Relaxed structures from a DFT study of a free-standing (111) film of 5 cation layers cut from polar orthorhombic (Pca21) ZrO2; polar axis c, with 4 × (O added as a peroxide) on each face per 46 Å² cell

They can include metastable forms, forms that only their symmetry keeps from distorting, and reference structures, such as a clean host or a free molecule. Many lattices were held, and may come from another functional. Learned potentials proposed many of the starting structures, and made any amorphous part.

A film (48 O and 20 Zr atoms), relaxed in r2SCAN+rVV10:
68
Lattice="7.1749 0 0 3.5716 6.3778 0 0 0 29.3" pbc="T T F"
O 2.965 3.08 7.003
O 9.611 6.22 7.098
O 5.502 5.239 7.222
O 7.386 2.933 7.431
O 8.191 5.948 7.364
O 1.255 0.098 7.621
O 3.927 2.681 8.04
Zr 3.607 4.834 8.33
Zr 1.89 1.918 8.551
Zr 5.222 1.064 8.696
O 6.929 2.428 8.746
Zr 7.015 4.64 8.797
O 3.361 0.303 9.333
O 9.067 3.888 9.301
O 5.121 4.534 9.631
O 10.074 6.314 9.734
O 4.797 1.992 10.545
O 1.585 1.577 10.585
O 7.205 4.567 10.934
Zr 3.463 0.494 11.518
Zr 5.345 3.688 11.612
Zr 7.17 0.255 11.739
Zr 8.841 3.44 11.67
O 3.378 4.486 11.678
O 6.969 2.276 12.315
O 5.421 5.837 12.301
O 5.191 0.037 12.404
O 2.966 2.071 12.721
O 8.306 4.034 13.573
O 5.153 3.557 13.659
O 7.208 0.194 13.937
O 3.4 0.106 14.498
Zr 7.054 2.47 14.478
Zr 8.943 5.733 14.577
Zr 3.557 2.27 14.739
Zr 5.252 5.438 14.67
O 5.409 1.459 15.238
O 3.337 4.298 15.312
O 1.594 1.993 15.384
O 6.552 4.078 15.715
O 4.761 6.017 16.59
O 8.733 5.645 16.65
O 3.617 2.142 16.933
Zr 3.441 4.501 17.426
O 6.934 2.075 17.488
Zr 1.748 1.373 17.645
Zr 5.217 1.073 17.711
Zr 7.137 4.276 17.7
O 8.979 3.474 17.981
O 5.128 3.902 18.404
O 6.867 6.24 18.395
O 10.181 6.07 18.781
O 1.425 1.421 19.693
O 4.658 1.546 19.66
O 7.28 4.032 19.847
O 3.171 4.175 20.418
Zr 5.296 3.389 20.464
Zr 7.202 6.231 20.541
Zr 0.126 0.025 20.709
O 5.37 5.399 20.947
Zr 8.649 2.946 21.228
O 6.458 1.936 21.366
O 8.987 6.164 21.702
O 3.522 3.674 21.776
O 2.789 1.206 21.924
O 8.196 4.984 22.012
O 6.752 3.058 22.249
O 1.391 1.137 22.297

A film (48 O and 20 Zr atoms), relaxed in r2SCAN+rVV10:
68
Lattice="7.1749 0 0 3.5716 6.3778 0 0 0 29.2" pbc="T T F"
O 9.625 6.272 7.001
O 5.525 5.237 7.117
O 3.366 1.981 7.245
O 7.348 2.897 7.348
O 8.259 5.844 7.301
O 1.312 0.122 7.396
O 4.349 3.024 7.508
Zr 3.635 4.952 8.279
Zr 5.042 1.231 8.442
Zr 1.724 1.773 8.579
O 6.847 2.49 8.688
Zr 7.063 4.655 8.664
O 9.202 3.771 9.043
O 3.316 0.292 9.264
O 6.444 0.045 9.608
O 5.125 4.666 9.566
O 4.656 2.079 10.37
O 1.527 1.54 10.573
O 7.267 4.534 10.777
Zr 3.466 0.483 11.405
Zr 5.345 3.694 11.485
Zr 7.149 0.241 11.605
Zr 8.844 3.426 11.62
O 3.353 4.497 11.559
O 6.913 2.279 12.201
O 5.434 5.81 12.194
O 5.176 0.057 12.301
O 2.955 2.058 12.633
O 5.123 3.554 13.542
O 8.283 4.034 13.472
O 7.196 0.193 13.824
O 3.385 0.096 14.412
Zr 7.021 2.46 14.365
Zr 8.933 5.743 14.482
Zr 3.533 2.262 14.642
Zr 5.233 5.428 14.555
O 5.391 1.452 15.137
O 3.313 4.295 15.205
O 1.565 1.996 15.277
O 6.52 4.062 15.611
O 8.712 5.641 16.549
O 4.737 6.011 16.484
O 3.592 2.132 16.832
Zr 3.417 4.496 17.321
O 6.906 2.066 17.395
Zr 1.72 1.364 17.543
Zr 5.19 1.065 17.621
Zr 7.109 4.266 17.596
O 8.953 3.467 17.875
O 5.1 3.893 18.304
O 6.843 6.229 18.295
O 10.156 6.06 18.683
O 1.399 1.41 19.592
O 4.63 1.535 19.566
O 7.253 4.023 19.746
O 3.145 4.165 20.319
Zr 5.269 3.38 20.366
Zr 7.176 6.219 20.443
Zr 0.099 0.015 20.612
O 5.343 5.389 20.851
Zr 8.623 2.936 21.127
O 6.431 1.926 21.267
O 8.961 6.154 21.605
O 3.495 3.664 21.678
O 2.762 1.196 21.823
O 8.17 4.973 21.914
O 6.726 3.05 22.147
O 1.365 1.129 22.199
